Relaxed surfaces of MgNi7Sn4O16 (R-3m)

Miller indices refer to the conventional cell with roughly a = 6.1 Å, c = 29.7 Å. A slab's termination, or an adsorbate's site, needn't be the most stable one. Unless it was free, the lattice is the bulk crystal's, which may come from another functional.

A (10-14) slab (6 Mg, 42 Ni, 96 O and 24 Sn atoms), relaxed in r2SCAN with the first 56 atoms held:
168
Lattice="12.0733 0 0 6.0354 12.0593 0 0 0 26.1278" pbc="T T F"
Sn 6.038 1.524 11.426
Sn 12.075 1.524 11.426
Sn 6.037 7.543 11.433
Sn 12.074 7.543 11.433
O 4.421 4.54 12.417
O 7.655 4.541 12.416
O 10.458 4.54 12.417
O 13.692 4.541 12.416
O 7.648 10.578 12.416
O 10.464 10.577 12.416
O 13.685 10.578 12.416
O 16.5 10.577 12.416
Ni 3.022 0.023 12.493
Ni 9.058 0.023 12.493
Ni 3.02 3.034 12.492
Ni 9.056 3.034 12.492
Ni 9.054 6.046 12.491
Ni 15.091 6.046 12.491
Mg 9.056 9.064 12.492
Mg 15.092 9.064 12.492
O 1.618 1.528 12.567
O 4.421 1.527 12.568
O 7.655 1.528 12.567
O 10.458 1.527 12.568
O 4.426 7.549 12.568
O 10.463 7.549 12.568
O 7.648 7.55 12.568
O 13.684 7.55 12.568
Sn 6.038 4.545 13.558
Sn 12.075 4.545 13.558
Sn 6.038 10.585 13.55
Sn 12.075 10.585 13.55
O 3.02 2.93 14.549
O 9.056 2.93 14.549
O 3.019 0.123 14.553
O 9.056 0.123 14.553
Ni 1.514 1.532 14.624
Ni 4.524 1.529 14.622
Ni 7.551 1.532 14.624
Ni 10.561 1.529 14.622
O 9.06 6.16 14.551
O 15.096 6.16 14.551
Ni 4.534 7.561 14.628
Ni 7.544 7.558 14.626
Ni 10.57 7.561 14.628
Ni 13.58 7.558 14.626
O 9.055 8.959 14.558
O 15.092 8.959 14.558
O 6.04 0.131 14.692
O 12.076 0.131 14.692
O 6.035 2.929 14.699
O 12.072 2.929 14.699
O 6.039 6.16 14.701
O 12.075 6.16 14.701
O 6.039 8.966 14.697
O 12.075 8.966 14.697
Sn 3.02 4.292 7.039
Sn 9.056 4.292 7.039
Sn 9.055 10.506 7.044
Sn 15.091 10.506 7.044
O 4.661 7.577 8.135
O 7.413 7.577 8.132
O 10.698 7.577 8.135
O 13.45 7.577 8.132
O 1.375 1.532 8.159
O 4.665 1.532 8.155
O 7.412 1.532 8.159
O 10.702 1.532 8.155
Ni 6.038 0.054 8.323
Ni 12.075 0.054 8.323
Ni 6.038 2.999 8.33
Ni 12.075 2.999 8.33
O 4.632 4.524 8.258
O 7.445 4.526 8.258
O 10.669 4.524 8.258
O 13.481 4.526 8.258
Mg 6.037 6.081 8.327
Mg 12.074 6.081 8.327
Ni 6.037 9.04 8.325
Ni 12.073 9.04 8.325
O 7.435 10.579 8.283
O 10.675 10.58 8.282
O 13.471 10.579 8.283
O 16.712 10.58 8.282
Sn 9.055 7.555 9.224
Sn 15.092 7.555 9.224
Sn 3.021 1.508 9.266
Sn 9.058 1.508 9.266
O 6.039 3.16 10.313
O 12.076 3.16 10.313
Ni 4.508 4.541 10.346
Ni 7.569 4.543 10.345
Ni 10.545 4.541 10.346
Ni 13.606 4.543 10.345
O 6.037 5.923 10.322
O 12.074 5.923 10.322
O 6.036 9.179 10.312
O 12.073 9.179 10.312
Ni 7.557 10.561 10.346
Ni 10.551 10.564 10.348
Ni 13.594 10.561 10.346
Ni 16.588 10.564 10.348
O 6.036 11.954 10.304
O 12.073 11.954 10.304
O 3.02 3.13 10.421
O 9.056 3.13 10.421
O 3.02 5.953 10.416
O 9.057 5.953 10.416
O 9.056 9.15 10.409
O 15.092 9.15 10.409
O 9.052 11.967 10.434
O 15.089 11.967 10.434
Sn 3.021 4.544 15.661
Sn 9.058 4.544 15.661
Sn 9.053 10.565 15.675
Sn 15.089 10.565 15.675
O 1.426 1.545 16.731
O 4.614 1.547 16.727
O 7.463 1.545 16.731
O 10.651 1.547 16.727
O 4.661 4.551 16.738
O 7.417 4.55 16.737
O 10.697 4.551 16.738
O 13.453 4.55 16.737
O 4.626 7.563 16.717
O 7.451 7.564 16.721
O 10.663 7.563 16.717
O 13.488 7.564 16.721
O 7.413 10.581 16.74
O 10.691 10.582 16.743
O 13.449 10.581 16.74
O 16.728 10.582 16.743
Mg 6.036 0.07 16.774
Mg 12.073 0.07 16.774
Ni 6.04 3.031 16.771
Ni 12.077 3.031 16.771
Ni 6.039 6.075 16.77
Ni 12.076 6.075 16.77
Ni 6.036 9.057 16.776
Ni 12.073 9.057 16.776
Sn 3.022 1.538 17.917
Sn 9.059 1.538 17.917
Sn 9.058 7.561 17.902
Sn 15.095 7.561 17.902
O 6.04 3.393 18.737
O 12.077 3.393 18.737
Ni 4.565 4.551 18.727
Ni 7.515 4.55 18.727
Ni 10.602 4.551 18.727
Ni 13.552 4.55 18.727
O 6.041 5.707 18.735
O 12.078 5.707 18.735
O 6.026 9.387 18.724
O 12.063 9.387 18.724
Ni 7.501 10.563 18.731
Ni 10.601 10.564 18.734
Ni 13.538 10.563 18.731
Ni 16.638 10.564 18.734
O 3.021 3.304 18.844
O 9.058 3.304 18.844
O 3.022 5.799 18.837
O 9.059 5.799 18.837
O 9.057 9.328 18.829
O 15.094 9.328 18.829
O 6.028 11.704 18.808
O 12.065 11.704 18.808
O 9.058 11.824 18.838
O 15.095 11.824 18.838

A (10-14) slab (6 Mg, 42 Ni, 96 O and 24 Sn atoms), relaxed in r2SCAN:
168
Lattice="12.0733 0 0 6.0354 12.0593 0 0 0 27.2672" pbc="T T F"
O 3.009 0.314 7.443
O 9.046 0.314 7.443
O 3.014 2.702 7.427
O 9.051 2.702 7.427
O 6.035 0.343 7.462
O 12.071 0.343 7.462
Ni 1.471 1.512 7.488
Ni 4.56 1.512 7.491
Ni 7.508 1.512 7.488
Ni 10.596 1.512 7.491
O 6.037 2.686 7.453
O 12.074 2.686 7.453
Sn 3.008 4.565 8.201
Sn 9.044 4.565 8.201
Sn 9.05 10.509 8.21
Sn 15.086 10.509 8.21
O 4.678 7.564 9.309
O 7.408 7.566 9.295
O 10.714 7.564 9.309
O 13.445 7.566 9.295
Ni 6.037 3.072 9.401
Ni 12.074 3.072 9.401
O 4.639 4.554 9.42
O 10.675 4.554 9.42
O 7.41 10.53 9.434
O 10.675 10.543 9.447
O 13.446 10.53 9.434
O 16.712 10.543 9.447
Ni 6.034 12.028 9.404
Ni 12.071 12.028 9.404
O 1.345 1.522 9.481
O 4.688 1.526 9.486
O 7.382 1.522 9.481
O 10.725 1.526 9.486
O 7.438 4.554 9.459
O 13.475 4.554 9.459
Mg 6.039 6.092 9.481
Mg 12.076 6.092 9.481
Ni 6.041 9.017 9.474
Ni 12.078 9.017 9.474
Sn 9.059 7.567 10.356
Sn 15.096 7.567 10.356
Sn 3.016 1.524 10.508
Sn 9.053 1.524 10.508
O 6.038 3.182 11.474
O 12.075 3.182 11.474
Ni 4.513 4.556 11.496
Ni 7.558 4.557 11.506
Ni 10.55 4.556 11.496
Ni 13.595 4.557 11.506
O 6.036 5.923 11.491
O 12.073 5.923 11.491
O 6.04 9.166 11.472
O 12.077 9.166 11.472
Ni 7.567 10.543 11.493
Ni 13.604 10.543 11.493
Ni 10.565 10.552 11.491
Ni 16.602 10.552 11.491
O 6.045 11.927 11.464
O 12.082 11.927 11.464
O 3.018 3.17 11.6
O 9.054 3.17 11.6
O 3.018 5.964 11.561
O 9.055 5.964 11.561
O 9.063 9.147 11.559
O 15.1 9.147 11.559
O 9.062 11.94 11.597
O 15.098 11.94 11.597
Sn 6.038 1.522 12.561
Sn 12.074 1.522 12.561
Sn 6.036 7.541 12.609
Sn 12.072 7.541 12.609
O 7.657 10.57 13.546
O 10.459 10.567 13.542
O 13.693 10.57 13.546
O 16.496 10.567 13.542
Ni 3.023 0.007 13.648
Ni 9.059 0.007 13.648
Ni 3.02 3.034 13.634
Ni 9.056 3.034 13.634
O 4.415 4.55 13.571
O 10.451 4.55 13.571
O 7.661 4.55 13.567
O 13.698 4.55 13.567
Ni 9.053 6.061 13.62
Ni 15.09 6.061 13.62
Mg 9.056 9.064 13.634
Mg 15.092 9.064 13.634
O 1.625 1.518 13.697
O 4.415 1.518 13.7
O 7.662 1.518 13.697
O 10.452 1.518 13.7
O 4.418 7.557 13.721
O 7.652 7.56 13.725
O 10.455 7.557 13.721
O 13.689 7.56 13.725
Sn 6.039 4.546 14.706
Sn 12.075 4.546 14.706
Sn 6.039 10.587 14.658
Sn 12.076 10.587 14.658
O 3.021 0.104 15.706
O 9.058 0.104 15.706
O 3.022 2.898 15.667
O 9.058 2.898 15.667
O 9.05 6.187 15.67
O 15.086 6.187 15.67
O 9.048 8.981 15.708
O 15.085 8.981 15.708
O 6.04 0.145 15.776
O 12.077 0.145 15.776
Ni 1.526 1.512 15.771
Ni 4.518 1.511 15.761
Ni 7.563 1.512 15.771
Ni 10.554 1.511 15.761
O 6.038 2.886 15.793
O 12.075 2.886 15.793
O 6.03 6.2 15.803
O 12.066 6.2 15.803
Ni 4.508 7.585 15.774
Ni 7.546 7.576 15.776
Ni 10.544 7.585 15.774
Ni 13.583 7.576 15.776
O 6.035 8.962 15.795
O 12.071 8.962 15.795
Sn 3.023 4.544 16.759
Sn 9.06 4.544 16.759
Sn 9.053 10.561 16.911
Sn 15.089 10.561 16.911
O 1.401 1.514 17.848
O 4.638 1.514 17.809
O 7.437 1.514 17.848
O 10.675 1.514 17.809
O 4.694 4.547 17.786
O 7.388 4.542 17.781
O 10.731 4.547 17.786
O 13.424 4.542 17.781
O 4.665 7.598 17.833
O 7.436 7.584 17.82
O 10.702 7.598 17.833
O 13.473 7.584 17.82
Ni 6.034 9.111 17.793
Ni 12.07 9.111 17.793
Mg 6.036 12.036 17.787
Mg 12.072 12.036 17.787
Ni 6.039 2.996 17.866
Ni 12.075 2.996 17.866
Ni 6.041 6.099 17.863
Ni 12.077 6.099 17.863
O 7.397 10.564 17.958
O 10.703 10.561 17.972
O 13.434 10.564 17.958
O 16.74 10.561 17.972
Sn 3.032 1.503 19.066
Sn 9.068 1.503 19.066
Sn 9.062 7.619 19.057
Sn 15.098 7.619 19.057
O 3.026 3.366 19.84
O 6.039 3.382 19.814
O 9.062 3.366 19.84
O 12.075 3.382 19.814
Ni 4.568 4.556 19.779
Ni 7.516 4.556 19.776
Ni 10.605 4.556 19.779
Ni 13.553 4.556 19.776
O 6.041 5.725 19.805
O 12.078 5.725 19.805
O 3.03 5.754 19.824
O 9.067 5.754 19.824

A (10-17) slab (4 Mg, 28 Ni, 64 O and 16 Sn atoms, net moment 0.1 μB), relaxed in r2SCAN with the first 42 atoms held:
112
Lattice="6.0364 0 0 -3.0182 15.675 0 0 0 27.8985" pbc="T T F"
Mg 3.018 4.069 11.709
O 3.018 10.333 12.074
O 1.61 2.633 12.195
O 4.426 2.633 12.195
O 0 10.377 12.224
Sn 0 5.82 12.313
Ni 3.018 1.163 12.526
Ni -1.511 9.004 12.526
Ni 1.511 9.004 12.526
Sn 3.018 12.197 12.736
O 3.018 7.633 12.844
O -1.402 15.371 12.866
O 1.402 15.371 12.866
O 0 7.676 12.975
Ni 0 13.941 13.35
O 3.018 4.532 13.725
O -1.402 12.512 13.834
O 1.402 12.512 13.834
O 0 4.574 13.856
Sn 0 0.01 13.964
Ni 1.508 3.203 14.174
Ni 4.529 3.203 14.174
Ni 0 11.045 14.174
Sn 3.018 6.387 14.387
O 3.018 1.831 14.476
O -1.408 9.574 14.505
O 1.408 9.574 14.505
O 0 1.875 14.625
Mg 0 8.138 14.991
O 0 14.402 15.357
O 1.408 6.703 15.477
O 4.628 6.703 15.477
O 3.018 14.446 15.506
Sn 3.018 9.889 15.595
Ni 0 5.232 15.808
Ni -1.508 13.073 15.808
Ni 1.508 13.073 15.808
Sn 3.018 0.592 16.018
O 1.402 3.765 16.149
O 4.635 3.765 16.149
O 0 11.702 16.126
O 3.018 11.745 16.257
Sn 3.018 7.586 7.287
O 0 12.336 7.367
O 3.018 12.148 7.637
O 1.709 0.593 7.761
O 4.328 0.593 7.761
Ni -1.48 10.979 7.778
Ni 1.48 10.979 7.778
Sn 0 14.292 7.944
O 0 9.615 7.959
O 3.018 9.451 8.074
Mg 3.018 15.57 8.493
Sn 3.018 1.623 8.831
O 0 6.315 8.789
O 3.018 6.299 8.906
O -1.657 14.094 9.067
O 1.657 14.094 9.067
Ni 1.468 5.003 9.281
Ni 4.569 5.003 9.281
O 3.018 3.539 9.42
Sn 0 8.218 9.38
Ni 3.018 12.728 9.361
O 0 3.661 9.538
O -1.656 11.303 9.738
O 1.656 11.303 9.738
Ni 3.018 9.832 10.086
O 0 0.536 10.417
O 3.018 0.547 10.547
O -1.603 8.426 10.544
O 1.603 8.426 10.544
Sn 0 11.675 10.74
Ni 3.018 6.979 10.859
Ni -1.508 14.854 10.912
Ni 1.508 14.854 10.912
Sn 0 2.398 11.067
O 1.622 5.48 11.224
O 4.415 5.48 11.224
O 3.018 13.436 11.188
O 0 13.53 11.384
Ni 0 2.356 16.628
O 0 8.615 16.998
O 1.388 0.979 17.066
O 4.649 0.979 17.066
O 3.018 8.581 17.056
Sn 3.018 4.051 17.211
Ni 1.497 7.3 17.452
Ni 4.54 7.3 17.452
Ni 3.018 15.083 17.527
O 0 5.939 17.745
Sn 0 10.456 17.74
O -1.627 13.651 17.814
O 1.627 13.651 17.814
O 3.018 5.906 17.867
Mg 3.018 12.167 18.203
O -1.717 10.658 18.702
O 1.717 10.658 18.702
O 3.018 2.797 18.818
O 0 2.898 18.81
Ni 3.018 9.255 18.942
Ni 1.488 1.383 19.008
Ni 4.549 1.383 19.008
Sn 0 13.898 19.083
O 0 0.263 19.298
O 1.824 7.883 19.337
O 4.212 7.883 19.337
O 3.018 0.246 19.356
Sn 0 4.824 19.361
Ni 3.018 6.561 19.769
Ni 3.018 3.873 20.334
O 1.682 5.199 20.367
O 4.355 5.199 20.367

A (10-11) slab (2 Mg, 14 Ni, 32 O and 8 Sn atoms, net moment 0.7 μB), relaxed in r2SCAN with the first 23 atoms held:
56
Lattice="6.0364 0 0 3.0182 9.9949 0 0 0 24.0413" pbc="T T F"
O 1.61 2.315 10.31
O 4.426 2.315 10.31
O 6.036 7.402 10.35
O 3.018 7.337 10.492
Sn 6.036 5.455 10.699
Ni 3.018 3.641 11.027
Ni 4.526 8.635 11.024
Ni 7.547 8.635 11.024
Sn 6.036 1.836 11.339
O 6.036 9.932 11.558
O 1.617 4.971 11.734
O 4.42 4.971 11.734
O 3.018 9.878 11.685
Ni 3.018 6.366 12.308
O 3.018 2.854 12.931
O 4.42 7.762 12.882
O 7.653 7.762 12.882
O 6.036 2.8 13.058
Sn 3.018 0.901 13.276
Ni 1.511 4.097 13.592
Ni 4.526 4.097 13.592
Ni 3.018 9.091 13.589
Sn 6.036 7.278 13.916
Ni 6.036 5.605 7.547
O 4.658 6.867 7.723
O 7.414 6.867 7.723
O 6.036 2.016 7.916
Sn 3.018 9.987 7.927
O 3.018 2.025 7.952
Ni 1.545 3.057 8.472
Ni 4.491 3.057 8.472
Ni 6.036 8.184 8.51
Sn 3.018 6.412 8.741
O 3.018 4.439 9.03
O 6.036 4.399 8.971
O 4.61 9.47 9.132
O 7.463 9.47 9.132
Mg 3.018 0.891 9.651
O 3.018 5.391 14.056
O 1.348 0.464 14.199
O 4.688 0.464 14.199
O 6.036 5.32 14.166
Mg 6.036 1.862 14.949
O 1.356 3.343 15.493
O 4.68 3.343 15.493
O 6.036 8.476 15.483
O 3.018 8.289 15.557
Sn 3.018 6.271 15.863
Ni 4.522 9.619 15.999
Ni 7.55 9.619 15.999
Ni 6.036 4.645 16.054
O 3.018 0.81 16.427
O 6.036 0.615 16.546
Sn 3.018 2.83 16.695
O 4.709 5.769 16.706
O 7.364 5.769 16.706

A (10-11) slab (2 Mg, 14 Ni, 32 O and 8 Sn atoms, net moment 2.7 μB), relaxed in r2SCAN with the first 23 atoms held:
56
Lattice="6.0364 0 0 3.0182 9.9949 0 0 0 24.0413" pbc="T T F"
O 1.61 2.315 10.31
O 4.426 2.315 10.31
O 6.036 7.402 10.35
O 3.018 7.337 10.492
Sn 6.036 5.455 10.699
Ni 3.018 3.641 11.027
Ni 4.526 8.635 11.024
Ni 7.547 8.635 11.024
Sn 6.036 1.836 11.339
O 6.036 9.932 11.558
O 1.617 4.971 11.734
O 4.42 4.971 11.734
O 3.018 9.878 11.685
Ni 3.018 6.366 12.308
O 3.018 2.854 12.931
O 4.42 7.762 12.882
O 7.653 7.762 12.882
O 6.036 2.8 13.058
Sn 3.018 0.901 13.276
Ni 1.511 4.097 13.592
Ni 4.526 4.097 13.592
Ni 3.018 9.091 13.589
Sn 6.036 7.278 13.916
Ni 6.036 5.606 7.543
O 4.661 6.859 7.727
O 7.412 6.859 7.727
O 6.036 2.02 7.931
Sn 3.018 9.955 7.882
O 3.018 2.048 7.967
Ni 1.535 3.061 8.481
Ni 4.501 3.061 8.481
Ni 6.036 8.194 8.514
Sn 3.018 6.416 8.741
O 3.018 4.432 9.02
O 6.036 4.388 8.966
O 4.61 9.474 9.139
O 7.463 9.474 9.139
Mg 3.018 0.882 9.655
O 3.018 5.396 14.046
O 6.036 5.326 14.149
O 1.348 0.462 14.206
O 4.689 0.462 14.206
Mg 6.036 1.883 14.959
O 1.348 3.349 15.508
O 4.688 3.349 15.508
O 3.018 8.304 15.544
O 6.036 8.501 15.483
Sn 3.018 6.257 15.856
Ni 6.036 4.656 16.037
Ni 4.52 9.596 15.987
Ni 7.552 9.596 15.987
O 6.036 0.592 16.549
O 3.018 0.762 16.464
O 4.738 5.84 16.66
O 7.335 5.84 16.66
Sn 3.018 2.825 16.783

A (11-23) slab (4 Mg, 28 Ni, 64 O and 16 Sn atoms), relaxed in r2SCAN with the first 44 atoms held:
112
Lattice="10.4559 0 0 -1.7445 10.2939 0 0 0 26.5499" pbc="T T F"
Sn 8.714 1.487 11.025
Mg 5.228 0.885 11.21
Sn 1.742 0.283 11.394
O 2.551 4.783 11.48
O 6.97 9.884 11.607
O 1.858 9.956 11.585
O 7.779 4.846 11.686
Ni 0.874 3.681 11.929
Ni 6.102 3.682 11.932
Ni 5.233 8.826 11.931
O 4.416 2.522 12.181
O 8.588 7.691 12.279
O 3.488 7.776 12.253
O 9.644 2.581 12.374
Sn -0.001 7.064 12.472
Ni 6.97 6.474 12.652
Sn 3.484 5.885 12.833
O 6.04 0.074 12.931
O 5.351 5.258 13.026
O 0.812 0.133 13.124
O -0.005 5.173 13.052
Ni 8.707 4.123 13.374
Ni 2.61 9.267 13.376
Ni 7.838 9.267 13.373
O 6.161 8.103 13.619
O 1.626 2.992 13.72
O 6.969 3.064 13.698
O 0.933 8.166 13.825
Sn 3.486 2.372 13.911
Mg 0 1.77 14.095
Sn 6.97 1.168 14.28
O 7.779 5.667 14.366
O 3.487 0.475 14.492
O 8.83 0.547 14.47
O 2.551 5.731 14.572
Ni 0.874 4.567 14.817
Ni 6.102 4.566 14.814
Ni 0.005 9.711 14.817
O 9.644 3.406 15.066
O 8.716 8.661 15.139
O 3.36 8.576 15.165
O 4.416 3.466 15.259
Sn 5.227 7.949 15.357
Ni 1.742 7.359 15.538
O 5.598 0.144 7.363
O 4.906 7.429 7.845
O 1.876 1.019 8.024
Ni 2.843 7.186 8.002
Sn 3.767 0.461 8.215
O 1.176 6.334 8.257
Sn 5.144 9.348 8.435
Mg 0.075 0.168 8.538
O 7.08 9.43 8.614
O 7.007 4.774 8.741
O 1.857 8.825 8.697
O 2.42 4.019 8.964
Ni 0.963 2.806 9.142
Ni 0.161 7.776 9.122
Ni 6.035 3.095 9.207
O 9.742 1.742 9.352
O 8.861 7.001 9.411
O 4.513 1.801 9.469
Sn 5.395 6.137 9.451
Ni 1.755 5.507 9.825
O 3.443 6.625 9.751
Sn 8.64 5.132 9.898
O -0.856 9.428 10.027
O -0.001 4.354 10.109
O 4.31 9.539 10.235
O 5.065 4.336 10.302
Ni 7.856 8.413 10.415
Ni 3.433 3.25 10.473
Ni 2.668 8.329 10.547
O 6.871 2.149 10.74
O 1.042 7.128 10.795
O 6.226 7.292 10.847
O 1.741 2.179 10.871
Sn 8.702 6.788 15.703
O 0.828 0.978 15.802
O 5.246 6.042 15.856
O 0.102 6.127 15.902
O 6.127 1.06 16.073
Ni 7.9 10.135 16.233
Ni 3.486 4.989 16.337
Ni 2.653 10.14 16.3
O 0.947 9.007 16.495
O 6.28 9.024 16.616
O 1.707 3.904 16.71
O 6.859 3.874 16.718
Sn 8.76 3.256 16.832
Mg 5.158 2.691 16.933
Sn 1.826 1.963 17.231
O 2.538 6.517 17.241
O 3.693 1.444 17.286
O 8.775 1.365 17.416
O 7.664 6.479 17.424
Ni 5.999 5.429 17.608
Ni 7.063 0.109 17.699
Ni 0.864 5.505 17.656
O 3.687 9.398 17.821
O 4.56 4.385 17.871
O 8.603 9.1 17.937
O 9.674 4.358 18.197
Ni 6.858 8.182 18.35
Sn 0.14 9.022 18.351
O 5.401 6.912 18.579
Ni 8.941 6.008 18.736
Sn 3.463 7.611 18.725
O 1.149 0.95 18.803
O 0.023 6.988 18.78
Ni 9.72 0.413 18.909
O 6.334 9.809 19.232

A (10-11) slab (4 Mg, 28 Ni, 64 O and 16 Sn atoms, net moment 0.1 μB), relaxed in r2SCAN:
112
Lattice="10.4407 0 0 -3.49 11.5573 0 0 0 24.6154" pbc="T T F"
O 5.171 10.303 7.523
Ni 5.123 1.813 7.595
O 6.722 0.863 7.737
O 5.432 6.581 7.7
O 6.025 3.427 7.765
O 1.657 0.493 7.93
Sn -1.708 5.78 7.94
O 1.046 3.61 8.016
O -0.613 9.188 8.015
O 0.243 6.308 8.082
Sn 6.765 11.38 8.222
Ni 2.349 2.337 8.503
Ni 7.67 2.451 8.487
Ni -0.185 10.933 8.495
Ni 1.701 5.232 8.598
Ni 0.853 8.122 8.558
Ni 6.198 8.074 8.551
Sn 5.189 4.96 8.711
Sn 3.566 10.701 8.651
O 4.044 1.252 9.012
O 2.454 6.976 9.026
O 1.768 9.925 8.999
O 9.375 1.402 9.056
O 8.61 4.102 9.101
O 3.326 4.235 9.056
O 7.836 7.115 9.194
O 7.068 9.747 9.274
Mg -0.078 3.169 9.644
Mg -1.647 8.862 9.717
O 6.997 2.137 10.347
O 1.687 2.223 10.366
O 0.919 4.864 10.421
O 5.317 7.917 10.356
O 0.077 8.009 10.434
O -0.753 10.674 10.395
O 6.109 5.029 10.493
O 4.4 10.789 10.467
Sn 5.136 1.572 10.712
Sn 3.441 7.341 10.689
Ni 8.656 1.054 10.991
Ni 2.601 3.95 11.043
Ni 7.796 3.961 10.977
Ni 6.988 6.811 11.01
Ni 0.929 9.724 11.046
Ni 6.093 9.692 11.04
Sn 1.723 0.514 11.349
Sn 0.024 6.306 11.415
O 9.454 2.868 11.494
O 7.781 8.614 11.573
O 6.796 11.519 11.642
O 4.256 2.993 11.736
O 8.587 5.73 11.678
O 1.744 11.446 11.727
O 3.48 5.67 11.761
O 2.573 8.763 11.76
Ni 5.222 4.73 12.308
Ni 3.477 10.508 12.308
O 7.871 0.696 12.855
O 1.857 3.729 12.937
O 6.964 3.789 12.854
O 6.187 6.466 12.88
O 5.21 9.571 12.888
O 2.663 0.846 13.042
O 0.158 9.498 12.973
O 0.99 6.591 13.122
Sn -0.021 3.153 13.2
Sn -1.72 8.945 13.267
Ni 3.456 2.648 13.605
Ni 2.647 5.498 13.638
Ni 7.842 5.51 13.572
Ni 1.787 8.405 13.625
Ni 0.861 11.324 13.576
Ni 6.025 11.293 13.57
Sn 7.003 2.118 13.926
Sn 5.307 7.887 13.903
O 4.335 4.43 14.123
O 2.554 10.228 14.149
O -0.074 1.451 14.182
O -0.916 4.595 14.195
O -1.684 7.236 14.249
O -2.734 10.343 14.22
O 5.127 1.543 14.26
O 3.447 7.323 14.269
Mg 1.65 0.597 14.898
Mg 0.081 6.29 14.972
O -0.114 11.269 15.341
O 2.608 2.345 15.421
O 1.834 5.358 15.514
O 7.989 2.483 15.589
O 7.118 5.224 15.559
O 1.069 8.057 15.56
O 6.4 8.207 15.603
O 5.186 11.092 15.617
Sn 5.255 4.5 15.905
Ni 8.743 4.227 16.017
Sn 3.387 10.316 15.964
Ni 9.591 1.338 16.057
Ni 4.246 1.385 16.064
Ni 2.774 7.009 16.129
Ni 8.094 7.123 16.112
Ni 7.138 10.083 16.121
Sn 0.189 9.637 16.394
O -0.24 3.151 16.533
O 0.616 0.271 16.601
O -1.043 5.85 16.6
Sn 1.711 3.68 16.676
O -1.654 8.967 16.686
O 5.011 2.879 16.915
O 4.419 6.032 16.851
O 3.722 8.597 16.878
Ni 5.321 7.647 17.021
O 1.783 10.714 17.093

A (10-11) slab (4 Mg, 28 Ni, 64 O and 16 Sn atoms, net moment 3.9 μB), relaxed in r2SCAN:
112
Lattice="10.4407 0 0 -3.49 11.5573 0 0 0 24.6154" pbc="T T F"
O 5.176 10.324 7.514
Ni 5.12 1.829 7.602
O 5.303 6.617 7.746
O 6.702 0.856 7.758
O 6.023 3.432 7.767
Sn -1.742 5.779 7.809
O 1.677 0.465 7.93
O 1.062 3.661 8.009
O 0.268 6.383 8.077
O -0.525 9.105 8.053
Sn 6.773 11.379 8.231
Ni 2.355 2.363 8.495
Ni 7.681 2.472 8.486
Ni -0.173 10.904 8.508
Ni 1.713 5.282 8.599
Ni 0.911 8.092 8.595
Ni 6.199 8.056 8.56
Sn 3.57 10.69 8.643
Sn 5.194 4.965 8.717
O 4.041 1.234 9.008
O 9.391 1.409 9.047
O 2.45 7.025 9.026
O 1.765 9.866 8.979
O 8.627 4.116 9.097
O 3.318 4.253 9.055
O 7.839 7.099 9.188
O 7.089 9.737 9.263
Mg -0.085 3.205 9.627
Mg -1.651 8.809 9.73
O 7.003 2.133 10.344
O 1.687 2.227 10.347
O 0.934 4.885 10.411
O 5.315 7.928 10.368
O 0.102 8.005 10.441
O -0.755 10.651 10.387
O 6.102 5.023 10.498
O 4.395 10.782 10.459
Sn 5.142 1.575 10.706
Sn 3.449 7.352 10.712
Ni 8.664 1.058 10.977
Ni 2.604 3.952 11.036
Ni 7.804 3.97 10.96
Ni 6.991 6.802 11.004
Ni 6.103 9.69 11.037
Ni 0.919 9.72 11.069
Sn 1.729 0.515 11.325
Sn 0.013 6.297 11.422
O 9.468 2.866 11.491
O 7.79 8.618 11.589
O 6.801 11.516 11.626
O 4.258 2.993 11.726
O 8.583 5.729 11.696
O 1.741 11.444 11.722
O 3.479 5.673 11.755
O 2.568 8.769 11.773
Ni 5.222 4.73 12.308
Ni 3.477 10.508 12.308
O 7.876 0.69 12.842
O 1.861 3.731 12.919
O 6.965 3.786 12.861
O 6.186 6.466 12.889
O 5.213 9.572 12.894
O 2.653 0.842 13.026
O 0.153 9.5 12.989
O 0.975 6.593 13.124
Sn -0.01 3.163 13.194
Sn -1.726 8.944 13.291
Ni 6.035 11.297 13.547
Ni 3.453 2.657 13.611
Ni 7.839 5.507 13.58
Ni 1.78 8.401 13.638
Ni 0.85 11.327 13.578
Ni 2.64 5.489 13.656
Sn 6.994 2.107 13.903
Sn 5.302 7.884 13.909
O 4.342 4.436 14.117
O -0.099 1.454 14.174
O 5.129 1.532 14.247
O -0.931 4.575 14.204
O 2.559 10.234 14.156
O -2.732 10.366 14.228
O -1.684 7.232 14.268
O 3.44 7.327 14.272
Mg 1.654 0.65 14.886
Mg 0.088 6.255 14.989
O 2.605 2.361 15.427
O -0.135 11.279 15.352
O 1.817 5.344 15.519
O 7.994 2.435 15.589
O 7.126 5.207 15.56
O 1.053 8.051 15.568
O 6.402 8.226 15.607
O 5.189 11.151 15.636
Sn 5.25 4.494 15.899
Ni 9.533 1.367 16.021
Ni 8.731 4.177 16.017
Sn 3.384 10.327 15.972
Ni 4.244 1.404 16.055
Ni 2.762 6.987 16.13
Ni 8.089 7.097 16.121
Ni 7.126 10.113 16.107
Sn 0.181 9.637 16.385
O -0.265 3.076 16.538
O 0.528 0.354 16.562
O -1.059 5.798 16.606
O -1.674 8.994 16.685
Sn 1.745 3.681 16.807
O 4.421 6.027 16.848
O 5.141 2.842 16.869
O 3.741 8.603 16.858
Ni 5.324 7.631 17.014
O 1.777 10.692 17.101
